Relaxed point defects in OAl2C7Si6 (Pmc21)

Each is one defect in a periodic cell, named by the atoms that it adds and removes. Nearby atoms may have rearranged, and its site needn't be the most stable one. Unless it was free, the lattice is the bulk crystal's, which may come from another functional.

One interstitial Si atom (Al24C84O12Si73, charge +3, atomic moments summing to 0.5 μB), loosely relaxed in r2SCAN:
193
Lattice="0 0 -10.1225 9.3305 0 -5.0613 0 -21.3961 0" pbc="T T T"
C 9.329 -9.81 -15.16
Al 6.22 -20.364 -13.375
Al 7.796 -1.855 -13.433
Al 9.328 -20.42 -13.325
Si 6.22 -9.832 -13.259
Si 7.784 -7.188 -13.27
Si 6.22 -4.536 -13.295
Si 7.777 -17.768 -13.24
Si 6.22 -15.12 -13.239
Si 7.774 -12.476 -13.248
O 6.22 -0.864 -12.813
C 7.775 -19.607 -12.707
C 7.792 -3.648 -12.692
O 9.297 -0.882 -12.729
C 6.22 -16.911 -12.6
C 4.666 -14.25 -12.611
C 7.775 -14.25 -12.611
C 6.22 -11.595 -12.621
C 9.329 -11.597 -12.621
C 4.666 -8.942 -12.633
C 7.775 -8.942 -12.633
C 6.22 -6.282 -12.641
Al 6.22 -0.718 -10.982
Si 4.504 -3.691 -10.883
Si 7.936 -3.69 -10.883
Al 1.557 -19.5 -10.804
Al 4.65 -19.466 -10.8
Al 7.792 -19.466 -10.8
Si 3.091 -6.314 -10.753
Si 6.22 -6.336 -10.757
Si 1.533 -3.609 -10.768
Al 3.139 -0.92 -10.804
Al 9.3 -0.92 -10.803
Si 3.108 -16.86 -10.7
Si 6.22 -16.858 -10.701
Si 1.555 -14.228 -10.71
Si 4.665 -14.228 -10.71
Si 7.777 -14.228 -10.71
Si 3.111 -11.591 -10.721
Si 6.22 -11.591 -10.719
Si 9.329 -11.591 -10.721
Si 1.552 -8.955 -10.735
Si 4.667 -8.951 -10.735
Si 7.773 -8.952 -10.734
O 3.14 -20.555 -10.178
O 9.302 -20.555 -10.178
O 6.221 -20.493 -10.172
C 1.601 -1.807 -10.216
C 4.747 -1.806 -10.193
C 7.693 -1.806 -10.192
C 1.56 -17.736 -10.056
C 4.664 -17.714 -10.055
C 7.777 -17.714 -10.055
C 0.002 -15.103 -10.078
C 3.109 -15.098 -10.078
C 6.221 -15.097 -10.078
C 1.555 -12.455 -10.087
C 4.665 -12.455 -10.087
C 7.776 -12.455 -10.087
C 3.112 -9.804 -10.099
C 6.22 -9.804 -10.097
C 9.329 -9.804 -10.099
C 1.549 -7.164 -10.113
C 4.665 -7.14 -10.107
C 7.775 -7.139 -10.107
C 3.071 -4.514 -10.12
C 6.22 -4.437 -10.122
Si 6.22 -2.695 -9.604
Al 3.102 -20.405 -8.268
Al 1.551 -1.865 -8.29
Al 6.22 -20.377 -8.25
Si 1.553 -17.773 -8.18
Si 4.661 -17.762 -8.182
Si 7.78 -17.762 -8.182
Si 0 -15.12 -8.177
Si 3.108 -15.119 -8.176
Si 6.22 -15.119 -8.177
Si 1.554 -12.475 -8.186
Si 4.665 -12.476 -8.186
Si 7.775 -12.476 -8.186
Si -0.001 -9.835 -8.198
Si 3.109 -9.838 -8.197
Si 6.22 -9.837 -8.195
Si 1.555 -7.198 -8.212
Si 4.653 -7.202 -8.202
Si 7.787 -7.202 -8.202
Si 0.03 -4.546 -8.244
Si 3.095 -4.547 -8.213
Si 6.221 -4.596 -8.077
Al 4.627 -1.797 -8.039
Al 7.814 -1.798 -8.039
C 1.548 -19.6 -7.653
C 4.653 -19.585 -7.66
C 7.787 -19.586 -7.66
O 3.076 -0.848 -7.655
C 7.776 -14.25 -7.55
C 3.109 -11.599 -7.56
C 6.22 -11.598 -7.559
C 1.554 -8.951 -7.573
C 4.662 -8.952 -7.572
C 7.778 -8.952 -7.572
C 0.004 -6.296 -7.589
C 3.108 -6.304 -7.589
C 6.22 -6.339 -7.569
C 1.56 -3.658 -7.581
C 4.651 -3.692 -7.575
C 7.791 -3.693 -7.574
O 6.221 -0.766 -7.601
C 0 -16.91 -7.539
C 3.106 -16.908 -7.538
C 6.22 -16.909 -7.539
C 4.665 -14.25 -7.55
C 1.554 -14.248 -7.55
Al 4.65 -19.489 -5.753
Al 7.791 -19.489 -5.753
Al 1.554 -19.5 -5.743
Si 3.111 -11.594 -5.659
Si 6.22 -11.594 -5.658
Si 9.329 -11.594 -5.659
Si 1.558 -8.955 -5.673
Si 4.665 -8.952 -5.67
Si 7.775 -8.952 -5.67
Si 0.019 -6.314 -5.691
Si 3.11 -6.297 -5.686
Si 6.22 -6.308 -5.66
Si 1.577 -3.608 -5.706
Si 4.658 -3.626 -5.688
Si 7.782 -3.626 -5.687
Al 3.054 -0.901 -5.725
Al 6.22 -0.876 -5.712
Si 0.003 -16.86 -5.639
Si 3.107 -16.868 -5.638
Si 6.22 -16.87 -5.638
Si 1.555 -14.228 -5.649
Si 4.665 -14.233 -5.649
Si 7.776 -14.233 -5.649
C 1.51 -1.807 -5.154
C 4.645 -1.792 -5.238
C 7.795 -1.792 -5.238
O 3.102 -20.533 -5.112
O 6.221 -20.51 -5.122
C 1.561 -7.163 -5.052
C 0.039 -4.514 -5.059
C 3.108 -4.495 -5.067
C 6.22 -4.489 -5.062
C 1.551 -17.736 -4.995
C 4.663 -17.734 -4.992
C 7.778 -17.734 -4.992
C 0.002 -15.098 -5.016
C 3.109 -15.104 -5.016
C 6.221 -15.105 -5.017
C 1.555 -12.455 -5.026
C 4.666 -12.459 -5.026
C 7.775 -12.459 -5.026
C 3.112 -9.81 -5.038
C 6.22 -9.808 -5.037
C 4.664 -7.155 -5.046
C 7.777 -7.155 -5.046
Al 4.645 -1.855 -3.311
Al 0.007 -20.405 -3.207
Al 3.111 -20.42 -3.202
Si 1.555 -7.198 -3.151
Si 0.016 -4.547 -3.152
Si 3.079 -4.545 -3.183
Al 1.559 -1.865 -3.229
Si 1.557 -17.773 -3.119
Si 4.663 -17.769 -3.118
Si 0.002 -15.119 -3.115
Si 3.111 -15.12 -3.115
Si 1.556 -12.475 -3.125
Si 4.666 -12.475 -3.125
Si 0.001 -9.838 -3.136
Si 3.111 -9.835 -3.137
Si 4.656 -7.188 -3.148
C 1.562 -19.6 -2.592
C 4.666 -19.608 -2.584
C 4.648 -3.648 -2.568
O 3.143 -0.881 -2.606
O 0.035 -0.848 -2.594
C 0.004 -16.908 -2.477
C 3.11 -16.91 -2.477
C 1.557 -14.248 -2.489
C 0.001 -11.599 -2.499
C 3.112 -11.597 -2.499
C 1.556 -8.951 -2.512
C 0.002 -6.304 -2.527
C 3.106 -6.295 -2.528
C 1.551 -3.658 -2.52
Al 0.055 -0.9 -0.663
Si 0.003 -16.868 -0.577
Si 0.001 -6.297 -0.625
O 0.009 -20.533 -0.051
C 0.003 -4.496 -0.006

One interstitial Si atom (Al24C84O12Si73, charge +1, atomic moments summing to 0.4 μB), loosely relaxed in r2SCAN:
193
Lattice="0 0 -10.1225 9.3305 0 -5.0613 0 -21.3961 0" pbc="T T T"
Al 6.229 -20.499 -13.28
Si 7.8 -17.774 -13.265
Si 6.224 -15.105 -13.259
Si 7.778 -12.456 -13.267
Si 6.221 -9.808 -13.26
Si 7.776 -7.164 -13.253
Si 6.22 -4.527 -13.253
Al 7.79 -1.898 -13.331
C 7.804 -19.592 -12.79
O 6.228 -0.886 -12.709
O 9.326 -0.862 -12.709
C 6.226 -16.903 -12.64
C 4.666 -14.241 -12.638
C 7.782 -14.243 -12.64
C 6.222 -11.59 -12.635
C 9.329 -11.583 -12.636
C 4.666 -8.939 -12.63
C 7.776 -8.939 -12.63
C 6.222 -6.297 -12.624
C 4.663 -3.687 -12.619
C 7.774 -3.671 -12.594
Al 4.638 -19.537 -10.889
Al 7.799 -19.538 -10.866
Al 1.526 -19.532 -10.827
Si 3.082 -16.858 -10.762
Si 6.223 -16.863 -10.755
Al 3.108 -0.965 -10.808
Al 6.207 -1.004 -10.827
Al 9.327 -0.964 -10.798
Si 1.557 -14.203 -10.742
Si 4.662 -14.216 -10.739
Si 7.784 -14.218 -10.742
Si 3.113 -11.566 -10.733
Si 6.222 -11.57 -10.733
Si 9.33 -11.565 -10.734
Si 1.556 -8.923 -10.728
Si 4.667 -8.92 -10.728
Si 7.775 -8.921 -10.728
Si 3.107 -6.274 -10.722
Si 6.223 -6.272 -10.721
Si 9.329 -6.271 -10.721
Si 1.557 -3.612 -10.723
Si 4.66 -3.643 -10.747
Si 7.771 -3.616 -10.718
O 3.097 -20.52 -10.262
O 6.231 -20.511 -10.331
C 4.653 -1.849 -10.257
C 7.797 -17.726 -10.159
C 1.556 -1.797 -10.195
C 7.769 -1.792 -10.18
C 1.558 -17.735 -10.107
C 4.65 -17.736 -10.141
C 0.012 -15.083 -10.118
C 3.108 -15.094 -10.116
C 6.222 -15.107 -10.11
C 4.668 -12.453 -10.105
C 7.776 -12.455 -10.107
C 1.558 -12.441 -10.108
C 0 -9.799 -10.102
C 3.113 -9.8 -10.101
C 6.221 -9.802 -10.101
C 9.329 -9.8 -10.101
C 1.556 -7.155 -10.094
C 7.776 -7.15 -10.093
C 4.666 -7.149 -10.096
C 0.007 -4.498 -10.083
C 3.107 -4.497 -10.089
C 6.218 -4.494 -10.087
C 9.329 -4.489 -10.084
Al 6.019 -20.739 -8.473
Si 7.93 -17.737 -8.35
Al 0.047 -20.472 -8.269
Al 3.214 -20.529 -8.322
Al 9.29 -20.472 -8.299
Si 4.497 -17.708 -8.32
Al 1.549 -1.884 -8.275
Al 7.795 -1.908 -8.26
Al 4.66 -1.807 -8.325
Si 1.548 -17.806 -8.233
Si 0.009 -15.112 -8.216
Si 3.09 -15.087 -8.217
Si 6.223 -15.098 -8.22
Si 4.669 -12.457 -8.204
Si 7.774 -12.458 -8.206
Si 1.553 -12.445 -8.207
Si 0 -9.805 -8.2
Si 3.114 -9.807 -8.199
Si 6.22 -9.808 -8.198
Si 9.328 -9.808 -8.199
Si 1.559 -7.16 -8.192
Si 4.665 -7.159 -8.193
Si 7.773 -7.16 -8.191
Si 0.002 -4.524 -8.182
Si 3.116 -4.506 -8.188
Si 6.212 -4.508 -8.185
C 7.67 -19.63 -7.771
C 1.635 -19.62 -7.725
O 9.319 -0.848 -7.651
C 4.671 -19.495 -7.635
C 6.233 -16.95 -7.578
C 0.022 -16.899 -7.583
C 3.063 -16.861 -7.577
C 4.669 -14.257 -7.576
C 7.776 -14.257 -7.579
C 1.55 -14.222 -7.582
C 3.114 -11.59 -7.574
C 6.222 -11.591 -7.573
C 9.328 -11.591 -7.574
C 1.558 -8.939 -7.569
C 4.666 -8.937 -7.569
C 7.774 -8.938 -7.568
C 0.001 -6.296 -7.561
C 3.113 -6.284 -7.564
C 6.217 -6.286 -7.563
C 4.664 -3.617 -7.56
O 3.052 -0.883 -7.617
O 6.317 -0.936 -7.566
C 1.551 -3.663 -7.542
C 7.785 -3.683 -7.538
Si 6.216 -18.75 -7.102
Al 1.593 -19.537 -5.795
Si 0.035 -16.856 -5.706
Si 3.096 -16.846 -5.665
Si 1.555 -14.2 -5.68
Si 4.664 -14.214 -5.668
Si 7.782 -14.214 -5.671
Si 3.111 -11.565 -5.671
Si 6.222 -11.568 -5.67
Si 1.555 -8.92 -5.667
Si 4.666 -8.919 -5.666
Si 7.775 -8.92 -5.666
Si 3.109 -6.269 -5.663
Si 6.22 -6.269 -5.662
Si 1.55 -3.61 -5.664
Si 4.66 -3.608 -5.675
Si 7.785 -3.628 -5.661
Al 3.103 -0.975 -5.726
Al 6.233 -1.027 -5.687
Al 9.327 -0.968 -5.731
Al 7.729 -19.557 -5.586
Si 6.233 -16.859 -5.559
Al 4.697 -19.534 -5.54
O 0 -20.524 -5.164
O 3.109 -20.539 -5.122
O 9.319 -20.54 -5.136
C 0.008 -15.095 -5.055
C 3.101 -15.077 -5.054
C 1.543 -1.801 -5.123
C 4.65 -1.817 -5.115
C 7.801 -1.836 -5.111
O 6.224 -20.678 -5.016
C 1.56 -17.744 -5.048
C 4.625 -17.659 -4.997
C 7.834 -17.684 -5.004
C 6.226 -15.078 -5.039
C 1.553 -12.439 -5.046
C 4.665 -12.447 -5.046
C 7.779 -12.448 -5.047
C 3.111 -9.798 -5.04
C 6.221 -9.8 -5.04
C 1.554 -7.149 -5.034
C 4.665 -7.147 -5.034
C 7.775 -7.149 -5.034
C 3.105 -4.49 -5.033
C 6.219 -4.49 -5.031
Al 3.065 -20.47 -3.206
Si 1.573 -17.797 -3.17
Si 0.017 -15.099 -3.156
Si 3.109 -15.107 -3.152
Al 1.55 -1.883 -3.212
Al 4.654 -1.898 -3.204
Si 4.653 -17.759 -3.144
Si 4.667 -12.456 -3.143
Si 1.558 -12.449 -3.145
Si 3.112 -9.808 -3.138
Si 1.555 -7.168 -3.132
Si 4.665 -7.163 -3.132
Si 0.004 -4.528 -3.122
Si 3.107 -4.527 -3.134
C 4.648 -19.588 -2.69
C 1.502 -19.592 -2.631
O 3.096 -0.858 -2.598
C 0.036 -16.89 -2.523
C 3.099 -16.894 -2.519
C 1.559 -14.231 -2.52
C 3.114 -11.587 -2.513
C 1.555 -8.944 -2.508
C 0.003 -6.3 -2.5
C 3.107 -6.297 -2.503
C 1.556 -3.663 -2.479
Si 0.021 -16.855 -0.605
Si 0.001 -11.566 -0.611
Si 0.004 -6.275 -0.598

O in place of one C atom (Al24C83O13Si72, charge +2), loosely relaxed in r2SCAN:
192
Lattice="0 0 -10.1225 9.3305 0 -5.0613 0 -21.3961 0" pbc="T T T"
C 9.328 -9.807 -15.162
C 9.318 -4.497 -15.163
C 9.329 -15.104 -15.15
Al 6.22 -20.443 -13.334
Al 9.33 -20.408 -13.329
Si 7.773 -17.786 -13.252
Si 7.775 -12.474 -13.253
Si 6.222 -9.825 -13.26
Si 7.775 -7.175 -13.259
Si 6.227 -4.521 -13.27
Si 9.327 -4.524 -13.253
Al 7.772 -1.863 -13.336
Si 6.219 -15.129 -13.247
C 7.769 -19.608 -12.722
O 6.215 -0.877 -12.728
C 6.218 -16.92 -12.612
C 9.328 -16.915 -12.612
C 4.666 -14.252 -12.62
C 7.775 -14.252 -12.621
C 6.221 -11.593 -12.627
C 4.666 -8.939 -12.634
C 7.776 -8.939 -12.634
C 6.222 -6.285 -12.64
C 4.667 -3.651 -12.633
C 7.78 -3.654 -12.63
Al 1.555 -19.477 -10.816
Al 4.678 -19.505 -10.816
Al 7.773 -19.519 -10.807
Si 1.555 -3.987 -10.846
Si 4.669 -3.604 -10.762
Al 3.116 -0.867 -10.809
Al 6.185 -0.935 -10.802
Al 9.317 -0.921 -10.806
Si 3.113 -16.871 -10.712
Si 6.222 -16.878 -10.711
Si 1.555 -14.233 -10.719
Si 4.668 -14.234 -10.717
Si 7.776 -14.234 -10.719
Si 3.113 -11.59 -10.722
Si 6.222 -11.589 -10.725
Si 1.556 -8.952 -10.733
Si 4.669 -8.945 -10.733
Si 7.777 -8.936 -10.732
Si 3.124 -6.331 -10.747
Si 6.225 -6.272 -10.739
Si 7.771 -3.598 -10.75
O 3.094 -20.526 -10.186
O 6.206 -20.545 -10.187
C 4.597 -1.804 -10.206
C 7.757 -1.785 -10.218
C 1.556 -17.723 -10.066
C 4.665 -17.739 -10.069
C 7.775 -17.745 -10.07
C 3.112 -15.104 -10.089
C 6.222 -15.109 -10.087
C 1.555 -12.458 -10.094
C 4.668 -12.459 -10.092
C 7.776 -12.459 -10.093
C 3.113 -9.806 -10.099
C 6.223 -9.805 -10.101
C 1.555 -7.158 -10.108
C 4.675 -7.152 -10.103
C 7.777 -7.144 -10.108
C 3.124 -4.496 -10.1
C 6.214 -4.476 -10.111
O 1.556 -1.417 -10.067
Al 3.112 -20.408 -8.267
Al 6.221 -20.443 -8.273
Al 4.672 -1.863 -8.275
Al 7.771 -1.864 -8.294
Si 1.555 -17.776 -8.191
Si 4.668 -17.786 -8.192
Si 7.778 -17.79 -8.194
Si -0.001 -15.126 -8.186
Si 3.112 -15.126 -8.187
Si 6.222 -15.129 -8.185
Si 1.556 -12.474 -8.192
Si 4.665 -12.475 -8.19
Si 7.776 -12.474 -8.192
Si 0 -9.826 -8.197
Si 3.11 -9.826 -8.196
Si 6.22 -9.825 -8.199
Si 1.556 -7.178 -8.198
Si 4.666 -7.174 -8.198
Si 7.767 -7.177 -8.209
Si 3.114 -4.525 -8.191
Si 6.214 -4.52 -8.209
Si 9.3 -4.527 -8.226
Al 1.556 -1.81 -8.228
C 1.555 -19.595 -7.663
C 4.673 -19.608 -7.661
C 7.779 -19.619 -7.667
O 0.019 -0.862 -7.698
O 3.093 -0.861 -7.698
O 6.228 -0.877 -7.667
C 3.113 -16.914 -7.551
C 6.223 -16.92 -7.551
C 1.556 -14.252 -7.56
C 4.667 -14.253 -7.558
C 7.776 -14.251 -7.559
C 0 -11.595 -7.565
C 3.11 -11.595 -7.563
C 6.22 -11.593 -7.566
C 1.555 -8.94 -7.572
C 4.665 -8.939 -7.573
C 7.775 -8.939 -7.573
C 0.003 -6.286 -7.579
C 3.108 -6.286 -7.578
C 6.22 -6.285 -7.579
C 4.662 -3.654 -7.569
C 7.773 -3.651 -7.571
C 1.556 -3.631 -7.613
Al 7.763 -19.505 -5.754
Al 1.556 -19.51 -5.749
Al 4.669 -19.52 -5.746
Si -0.001 -16.877 -5.65
Si 3.112 -16.878 -5.651
Si 9.328 -16.871 -5.651
Si 1.555 -14.234 -5.658
Si 4.666 -14.234 -5.656
Si 7.774 -14.234 -5.657
Si 0 -11.588 -5.662
Si 3.111 -11.587 -5.661
Si 6.219 -11.589 -5.664
Si 9.329 -11.591 -5.662
Si 1.555 -8.937 -5.67
Si 4.664 -8.936 -5.671
Si 7.772 -8.945 -5.672
Si 0.001 -6.278 -5.676
Si 3.109 -6.278 -5.675
Si 6.216 -6.272 -5.678
Si 9.317 -6.331 -5.687
Si 1.556 -3.594 -5.706
Si 4.671 -3.598 -5.689
Si 7.771 -3.604 -5.701
Al 3.124 -0.921 -5.745
Al 6.256 -0.935 -5.741
Al 9.326 -0.867 -5.748
Si 6.22 -16.878 -5.65
C 1.556 -1.79 -5.181
C 4.685 -1.784 -5.157
O 0.003 -20.538 -5.124
O 3.108 -20.538 -5.124
O 6.237 -20.544 -5.126
C 0.004 -4.474 -5.058
C 3.107 -4.474 -5.057
C 7.844 -1.804 -5.145
C 1.556 -17.739 -5.009
C 4.667 -17.745 -5.009
C 7.777 -17.739 -5.007
C 0 -15.108 -5.027
C 3.111 -15.109 -5.028
C 6.22 -15.11 -5.026
C 1.555 -12.459 -5.033
C 4.665 -12.459 -5.031
C 7.773 -12.459 -5.032
C 0 -9.803 -5.04
C 3.11 -9.803 -5.038
C 6.218 -9.805 -5.04
C 7.766 -7.152 -5.042
C 1.555 -7.145 -5.047
C 4.665 -7.144 -5.047
C 6.227 -4.476 -5.049
Al 1.555 -1.87 -3.27
Al 0.01 -20.426 -3.216
Al 3.101 -20.426 -3.215
Si 1.555 -7.18 -3.151
Si 3.141 -4.528 -3.164
Al 4.67 -1.863 -3.232
Si 1.555 -17.778 -3.134
Si 4.664 -17.79 -3.134
Si -0.001 -15.127 -3.126
Si 3.112 -15.127 -3.126
Si 1.556 -12.474 -3.131
Si 4.665 -12.475 -3.129
Si -0.001 -9.826 -3.138
Si 3.111 -9.826 -3.137
Si 4.674 -7.177 -3.147
C 1.556 -19.598 -2.601
C 4.663 -19.619 -2.606
O 0.064 -0.882 -2.558
O 3.047 -0.883 -2.559
C -0.001 -16.916 -2.49
C 3.112 -16.916 -2.491
C 1.556 -14.252 -2.499
C 0.001 -11.594 -2.503
C 3.11 -11.594 -2.501
C 1.555 -8.94 -2.511
C -0.001 -6.289 -2.522
C 3.111 -6.29 -2.521
C 1.555 -3.649 -2.494
O 0.019 -20.526 -0.063

O in place of one Al atom (Al23C84O13Si72, charge +1), loosely relaxed in r2SCAN:
192
Lattice="0 0 -10.1225 9.3305 0 -5.0613 0 -21.3961 0" pbc="T T T"
Al 6.221 -20.437 -13.301
Al 9.308 -20.45 -13.262
Si 7.767 -17.768 -13.251
Si 6.216 -15.122 -13.25
Si 7.778 -12.469 -13.262
Si 6.222 -9.815 -13.273
Si 7.774 -7.166 -13.28
Si 6.22 -4.511 -13.275
Si 9.274 -4.535 -13.32
Al 7.794 -1.835 -13.32
C 7.757 -19.537 -12.729
C 6.224 -6.29 -12.653
O 6.178 -0.862 -12.701
C 6.213 -16.891 -12.613
C 4.664 -14.238 -12.625
C 7.776 -14.242 -12.625
C 6.222 -11.588 -12.635
C 4.667 -8.938 -12.648
C 7.781 -8.936 -12.646
C 4.663 -3.668 -12.633
C 7.773 -3.649 -12.627
O 9.006 -0.706 -12.635
Al 9.298 -0.927 -10.869
Al 1.556 -19.526 -10.779
Al 4.662 -19.533 -10.776
Al 7.778 -19.519 -10.807
Si 3.122 -6.312 -10.768
Si 6.226 -6.269 -10.752
Si 1.557 -3.753 -10.767
Si 4.675 -3.615 -10.764
Al 6.212 -0.94 -10.785
Si 3.109 -16.882 -10.71
Si 6.22 -16.881 -10.713
Si 1.556 -14.235 -10.724
Si 4.666 -14.235 -10.723
Si 7.776 -14.236 -10.724
Si 3.112 -11.588 -10.735
Si 6.223 -11.586 -10.734
Si 1.557 -8.944 -10.749
Si 4.67 -8.941 -10.747
Si 7.781 -8.927 -10.745
Si 7.774 -3.58 -10.743
Al 3.075 -0.967 -10.703
O 3.079 -20.574 -10.152
O 6.216 -20.541 -10.168
O 9.321 -20.525 -10.16
C 4.645 -1.833 -10.2
C 7.768 -1.799 -10.163
C 1.556 -17.735 -10.061
C 4.664 -17.73 -10.071
C 7.773 -17.736 -10.062
C 0.002 -15.1 -10.091
C 3.11 -15.1 -10.091
C 6.222 -15.099 -10.091
C 1.556 -12.454 -10.102
C 4.668 -12.453 -10.102
C 7.778 -12.452 -10.102
C 0.001 -9.807 -10.114
C 3.114 -9.807 -10.114
C 6.227 -9.803 -10.112
C 1.558 -7.165 -10.128
C 4.677 -7.163 -10.12
C 7.784 -7.141 -10.123
C 3.146 -4.546 -10.133
C 6.227 -4.492 -10.113
C 1.557 -2.096 -9.895
O 1.572 -2.281 -8.489
Si 3.173 -4.535 -8.257
Al 4.646 -1.836 -8.258
Al 3.135 -20.449 -8.201
Al 6.221 -20.437 -8.24
Si 1.555 -17.8 -8.178
Si 4.674 -17.767 -8.19
Si 7.778 -17.794 -8.183
Si 0.003 -15.126 -8.188
Si 3.109 -15.126 -8.188
Si 6.227 -15.122 -8.189
Si 1.556 -12.469 -8.201
Si 4.666 -12.469 -8.201
Si 7.779 -12.467 -8.201
Si 0.003 -9.818 -8.213
Si 3.111 -9.818 -8.212
Si 6.223 -9.815 -8.212
Si 1.558 -7.169 -8.225
Si 4.673 -7.166 -8.219
Si 7.777 -7.164 -8.223
Si 6.226 -4.51 -8.213
Al 7.78 -1.857 -8.246
C 1.557 -3.582 -7.771
C 4.686 -19.536 -7.668
C 1.556 -19.599 -7.642
C 7.785 -19.602 -7.638
C 6.228 -16.89 -7.551
C 1.556 -14.239 -7.563
C 4.667 -14.242 -7.564
C 7.779 -14.238 -7.563
C 0.002 -11.588 -7.575
C 3.111 -11.589 -7.575
C 6.221 -11.588 -7.574
C 1.557 -8.937 -7.589
C 4.663 -8.936 -7.584
C 7.778 -8.938 -7.587
C 0.013 -6.28 -7.592
C 3.102 -6.28 -7.592
C 6.222 -6.289 -7.592
C 7.782 -3.668 -7.573
C 4.673 -3.649 -7.566
O 6.266 -0.86 -7.64
O 3.44 -0.703 -7.57
C 0.001 -16.898 -7.549
C 3.11 -16.898 -7.549
Si 1.557 -3.509 -5.753
Al 3.146 -0.926 -5.806
Al 1.556 -19.536 -5.723
Al 4.664 -19.518 -5.746
Al 7.78 -19.533 -5.715
Si 6.221 -16.881 -5.651
Si 1.555 -14.236 -5.663
Si 4.665 -14.236 -5.663
Si 7.776 -14.235 -5.662
Si 0.001 -11.584 -5.675
Si 3.11 -11.584 -5.675
Si 6.22 -11.587 -5.673
Si 1.556 -8.928 -5.688
Si 4.662 -8.928 -5.684
Si 7.774 -8.941 -5.687
Si 0.008 -6.256 -5.691
Si 3.105 -6.257 -5.691
Si 6.219 -6.27 -5.691
Si 9.324 -6.313 -5.707
Si 4.671 -3.582 -5.682
Si 7.769 -3.617 -5.703
Al 6.23 -0.94 -5.725
Si 0 -16.885 -5.648
Si 3.111 -16.885 -5.648
C 1.556 -1.748 -5.195
O 3.123 -20.525 -5.098
O 6.227 -20.541 -5.107
C 0.003 -9.8 -5.052
C 3.11 -9.8 -5.052
C 6.218 -9.802 -5.051
C 7.77 -7.163 -5.06
C 1.557 -7.144 -5.066
C 4.661 -7.142 -5.061
C 0.023 -4.461 -5.089
C 3.091 -4.462 -5.088
C 6.219 -4.493 -5.051
C 9.3 -4.546 -5.074
C 4.677 -1.801 -5.101
C 7.796 -1.835 -5.139
C 1.556 -17.738 -5.002
C 4.669 -17.735 -5
C 7.779 -17.73 -5.009
C 0.001 -15.101 -5.029
C 3.111 -15.102 -5.029
C 6.221 -15.099 -5.03
C 1.556 -12.452 -5.041
C 4.665 -12.452 -5.04
C 7.776 -12.453 -5.04
Al 1.556 -1.858 -3.28
Al 0.006 -20.451 -3.182
Al 3.105 -20.451 -3.182
Si 0.003 -9.818 -3.152
Si 3.111 -9.818 -3.151
Si 1.558 -7.17 -3.167
Si 4.669 -7.164 -3.161
Si 0.003 -4.506 -3.169
Si 3.113 -4.505 -3.169
Al 4.662 -1.858 -3.185
Si 1.555 -17.792 -3.125
Si 4.663 -17.794 -3.121
Si 0.002 -15.128 -3.128
Si 3.111 -15.128 -3.128
Si 1.557 -12.47 -3.14
Si 4.665 -12.468 -3.139
C 1.556 -19.595 -2.581
C 4.657 -19.603 -2.576
C 0.002 -16.905 -2.488
C 3.109 -16.906 -2.488
C 1.556 -14.244 -2.503
C 0.002 -11.589 -2.514
C 3.111 -11.589 -2.514
C 1.557 -8.94 -2.527
C 0.007 -6.289 -2.545
C 3.109 -6.289 -2.545
C 1.558 -3.635 -2.499
O 0.073 -0.888 -2.511
O 3.039 -0.889 -2.512
Si 0.001 -16.882 -0.588
Si 0.001 -11.588 -0.613
Al 0.036 -0.968 -0.578
O 0.034 -20.574 -0.029
